Relaxed surfaces of Sc5Zr3N8 (R-3m)

Miller indices refer to the conventional cell with roughly a = 6.4 Å, c = 15.7 Å. A slab's termination, or an adsorbate's site, needn't be the most stable one. Unless it was free, the lattice is the bulk crystal's, which may come from another functional.

A (01-12) slab with N4Sc2Zr2 beyond the crystal's formula (N20Sc12Zr8), relaxed in r2SCAN:
40
Lattice="6.4053 0 0 0 6.4068 0 0 0 24.0599" pbc="T T F"
N 0.016 0 7.52
N 3.171 0 7.507
N 0.013 3.203 7.516
N 3.174 3.203 7.52
Zr 1.6 1.596 7.614
Sc 4.791 1.597 7.595
Zr 1.6 4.811 7.614
Sc 4.791 4.81 7.595
N 1.595 1.602 9.712
N 4.794 1.599 9.73
N 1.595 4.805 9.712
N 4.794 4.808 9.73
Sc 3.222 0 9.811
Sc 6.381 0 9.805
Sc 3.212 3.203 9.806
Zr 6.367 3.203 9.818
N 0.008 0 12.029
N 3.173 0 12.015
Sc 1.598 1.602 12.03
Zr 4.8 1.602 12.03
N 0.022 3.203 12.045
N 3.187 3.203 12.03
Sc 1.598 4.805 12.03
Zr 4.8 4.805 12.03
Zr 3.234 0 14.242
Sc 6.379 3.203 14.249
Sc 6.389 0 14.254
N 1.601 1.601 14.348
N 4.806 1.604 14.33
Sc 3.219 3.203 14.255
N 1.601 4.805 14.348
N 4.806 4.803 14.33
Zr 1.595 1.607 16.446
Zr 1.595 4.799 16.446
N 0.022 0 16.54
N 3.182 0 16.544
Sc 4.81 1.607 16.465
N 3.18 3.203 16.54
Sc 4.81 4.8 16.465
N 0.024 3.203 16.553

A (01-12) slab with N4Sc3Zr beyond the crystal's formula (N20Sc13Zr7), relaxed in r2SCAN:
40
Lattice="6.4053 0 0 0 6.4068 0 0 0 24.0696" pbc="T T F"
N 1.58 1.618 7.526
N 4.812 1.615 7.546
N 1.58 4.789 7.526
N 4.812 4.792 7.546
Sc 0.008 0 7.586
Sc 3.18 0 7.585
Zr 0.016 3.203 7.604
Sc 3.186 3.203 7.586
N 3.184 0 9.719
N 6.397 0 9.745
N 0 3.203 9.711
N 3.199 3.203 9.744
Sc 1.607 1.589 9.805
Zr 4.783 1.586 9.808
Sc 1.607 4.817 9.805
Zr 4.783 4.82 9.808
Zr 3.201 0 12.035
Sc 6.404 0 12.035
N 1.589 1.613 12.029
N 4.814 1.613 12.04
Sc 3.201 3.203 12.035
Sc 6.404 3.203 12.035
N 1.589 4.794 12.029
N 4.814 4.794 12.04
N 0.005 0 14.325
Zr 1.62 1.586 14.261
Sc 4.795 1.589 14.264
N 3.203 3.203 14.325
Zr 1.62 4.82 14.261
Sc 4.795 4.817 14.264
N 3.218 0 14.35
N 6.403 3.203 14.359
Sc 3.222 0 16.485
Sc 6.394 0 16.483
N 1.59 1.615 16.524
N 4.822 1.618 16.544
Sc 3.217 3.203 16.484
Zr 6.387 3.203 16.466
N 1.59 4.792 16.524
N 4.822 4.789 16.544

A (01-12) slab with N8Sc2Zr4 beyond the crystal's formula (N40Sc22Zr16), relaxed in r2SCAN:
78
Lattice="6.4068 0 0 0 12.8107 0 0 0 24.0599" pbc="T T F"
N 0.017 6.422 7.531
N 3.191 6.425 7.528
N 0.017 9.6 7.513
N 3.189 9.594 7.53
Sc 4.846 1.628 7.55
N 3.309 3.366 7.564
N 6.317 3.358 7.551
Zr 1.603 4.68 7.575
Zr 4.817 4.828 7.599
Sc 1.598 8.011 7.56
Sc 4.814 8.013 7.592
Zr 4.808 11.176 7.602
Zr 1.58 11.297 7.575
N 6.312 12.647 7.562
N 3.294 12.652 7.581
Sc 0.023 0.045 9.739
Zr 3.173 0.067 9.736
N 4.81 1.608 9.697
Sc 3.186 3.171 9.739
N 1.608 4.782 9.693
N 4.806 4.829 9.74
N 1.602 8.01 9.727
N 4.807 8.012 9.742
N 1.599 11.238 9.692
N 4.8 11.2 9.739
Sc 0.029 3.161 9.758
Sc 0.006 6.414 9.777
Zr 3.206 6.425 9.789
Sc 3.199 9.606 9.779
Sc 6.406 9.597 9.79
N 1.62 1.593 9.909
Zr 1.602 1.605 12.049
Zr 4.809 1.606 12.041
N 0.004 3.222 12.016
N 3.208 3.211 12.033
Sc 1.602 4.808 12.03
Sc 4.805 4.808 12.03
N 3.199 6.393 12.044
N 6.403 6.405 12.027
Zr 1.601 8.01 12.011
Zr 4.801 8.01 12.019
N 0.001 9.626 12.035
N 3.205 9.619 12.028
Sc 1.602 11.213 12.03
Sc 4.805 11.213 12.03
N 3.202 12.8 12.025
N 6.405 12.807 12.032
N 1.583 8.023 14.151
Sc 0.004 0.009 14.281
Sc 3.204 0.019 14.27
N 1.602 1.605 14.333
N 4.803 1.604 14.318
Sc 3.198 3.201 14.283
Zr 6.405 3.19 14.27
N 4.805 4.787 14.32
Sc 0.018 6.444 14.321
Sc 3.175 6.454 14.302
Zr 0.031 9.548 14.324
Sc 3.181 9.571 14.321
N 4.81 11.226 14.321
N 1.596 4.833 14.367
N 4.8 8.007 14.363
N 1.605 11.188 14.367
N 0.014 0.021 16.53
N 3.186 0.015 16.547
Sc 1.606 1.604 16.5
Sc 4.797 1.602 16.468
N 0.013 3.191 16.532
N 3.186 3.194 16.529
Zr 4.793 4.787 16.461
Zr 1.601 4.935 16.485
N 6.301 6.25 16.495
N 3.293 6.258 16.509
Sc 4.764 7.988 16.51
N 3.298 9.779 16.498
N 6.317 9.774 16.479
Zr 1.623 11.129 16.485
Zr 4.802 11.25 16.457

A (01-12) slab with N6Sc4Zr4 beyond the crystal's formula (N38Sc24Zr16), relaxed in r2SCAN:
78
Lattice="6.4068 0 0 0 12.8107 0 0 0 24.0599" pbc="T T F"
N 0 3.214 7.498
N 3.203 3.213 7.518
N 0 6.393 7.525
N 3.203 6.397 7.517
N 0 9.644 7.499
N 3.203 9.641 7.515
N 3.203 12.791 7.494
Sc 1.657 1.679 7.572
Sc 4.75 1.679 7.572
Zr 1.592 4.819 7.617
Zr 4.815 4.819 7.617
Sc 1.589 7.995 7.601
Sc 4.818 7.995 7.601
Zr 1.645 11.141 7.592
Zr 4.761 11.141 7.592
N 1.601 1.613 9.731
N 4.805 1.613 9.731
N 1.601 4.816 9.717
N 4.806 4.816 9.717
N 1.597 8.006 9.742
N 4.81 8.006 9.742
N 1.604 11.203 9.718
N 4.802 11.203 9.718
Zr 3.203 0.029 9.785
Sc 0 3.172 9.8
Sc 3.203 3.189 9.812
Sc 0 6.429 9.814
Zr 3.203 6.443 9.818
Sc 0 9.606 9.807
Sc 3.203 9.607 9.812
Sc 0 0.007 9.855
Zr 1.607 1.606 12.026
Zr 4.8 1.606 12.026
N 0 3.224 12.01
N 3.203 3.219 12.035
Sc 1.602 4.808 12.03
Sc 4.805 4.808 12.03
N 0 6.396 12.025
Zr 1.596 8.009 12.034
Zr 4.81 8.009 12.034
N 0 9.633 12.026
N 3.203 9.62 12.049
Sc 1.602 11.213 12.03
Sc 4.805 11.213 12.03
N 0 12.806 12.011
N 3.203 12.793 12.034
N 3.203 6.392 12.05
Sc 0 0.008 14.247
Zr 0 3.172 14.242
Sc 3.203 3.186 14.246
Sc 0 6.426 14.248
Sc 3.203 9.608 14.205
Sc 3.203 0.009 14.253
N 1.606 1.61 14.318
N 4.801 1.61 14.318
N 1.602 4.8 14.343
N 4.805 4.8 14.343
Sc 3.203 6.444 14.26
N 1.602 8.002 14.329
N 4.805 8.002 14.329
Zr 0 9.586 14.275
N 1.599 11.223 14.342
N 4.808 11.223 14.342
Zr 1.612 4.796 16.442
Zr 4.795 4.796 16.442
Sc 1.614 1.62 16.459
Sc 4.792 1.62 16.459
N 0 3.219 16.543
N 3.203 3.222 16.535
N 0 6.403 16.542
Sc 1.547 7.937 16.488
Sc 4.86 7.937 16.488
Zr 1.558 11.285 16.467
Zr 4.849 11.285 16.467
N 0 12.785 16.545
N 3.203 6.401 16.562
N 0 9.635 16.566
N 3.203 12.782 16.561

A (01-12) slab with N4Sc6Zr2 beyond the crystal's formula (N36Sc26Zr14), relaxed in r2SCAN:
76
Lattice="6.4068 0 0 0 12.8107 0 0 0 24.0696" pbc="T T F"
Sc 0 0.145 7.541
Zr 3.203 0.178 7.549
N 1.609 1.591 7.49
N 4.798 1.591 7.49
N 1.613 4.822 7.538
N 4.794 4.822 7.538
N 1.612 8.009 7.524
N 4.795 8.009 7.524
Sc 0 9.441 7.541
Sc 3.203 9.482 7.547
Sc 0 3.264 7.598
Sc 3.203 3.27 7.601
Sc 0 6.353 7.608
Zr 3.203 6.356 7.62
N 0 0.017 9.723
N 0 3.227 9.741
N 3.203 6.398 9.724
N 0 9.626 9.7
N 3.203 9.606 9.728
N 3.203 12.801 9.721
Zr 1.605 1.602 9.802
Zr 4.802 1.602 9.802
N 3.203 3.218 9.76
Sc 1.593 4.8 9.824
Sc 4.814 4.8 9.824
N 0 6.404 9.761
Zr 1.589 8.032 9.827
Zr 4.818 8.032 9.827
Sc 1.604 11.211 9.843
Sc 4.803 11.211 9.843
Sc 0 0.005 12.025
Sc 3.203 0.012 12.011
N 1.604 1.598 12.037
N 4.803 1.598 12.037
Zr 0 3.204 12.035
Sc 3.203 3.204 12.035
N 1.604 4.81 12.032
N 4.803 4.81 12.032
Sc 0 6.403 12.045
Zr 0 9.609 12.035
Sc 3.203 9.609 12.035
N 1.608 11.219 12.011
N 4.799 11.219 12.011
Sc 3.203 6.396 12.059
N 1.608 8 12.059
N 4.799 8 12.059
Sc 1.593 1.609 14.246
Sc 4.814 1.609 14.246
Sc 1.604 8.008 14.227
Sc 4.803 8.008 14.227
Zr 1.589 11.187 14.243
Zr 4.818 11.187 14.243
N 0 0.004 14.309
N 3.203 0.01 14.345
N 0 3.182 14.328
N 3.203 3.19 14.31
Zr 1.605 4.806 14.267
Zr 4.802 4.806 14.267
N 0 6.391 14.347
N 3.203 6.418 14.348
N 3.203 9.613 14.342
N 0 9.593 14.37
Zr 3.203 0.052 16.449
Sc 0 0.055 16.461
N 1.613 1.587 16.532
N 4.794 1.587 16.532
Sc 0 3.144 16.472
Sc 3.203 3.139 16.469
Zr 3.203 6.23 16.521
Sc 0 6.264 16.529
Sc 3.203 9.737 16.522
Sc 0 9.778 16.529
N 1.612 11.21 16.546
N 4.795 11.21 16.546
N 1.609 4.817 16.579
N 4.798 4.817 16.579
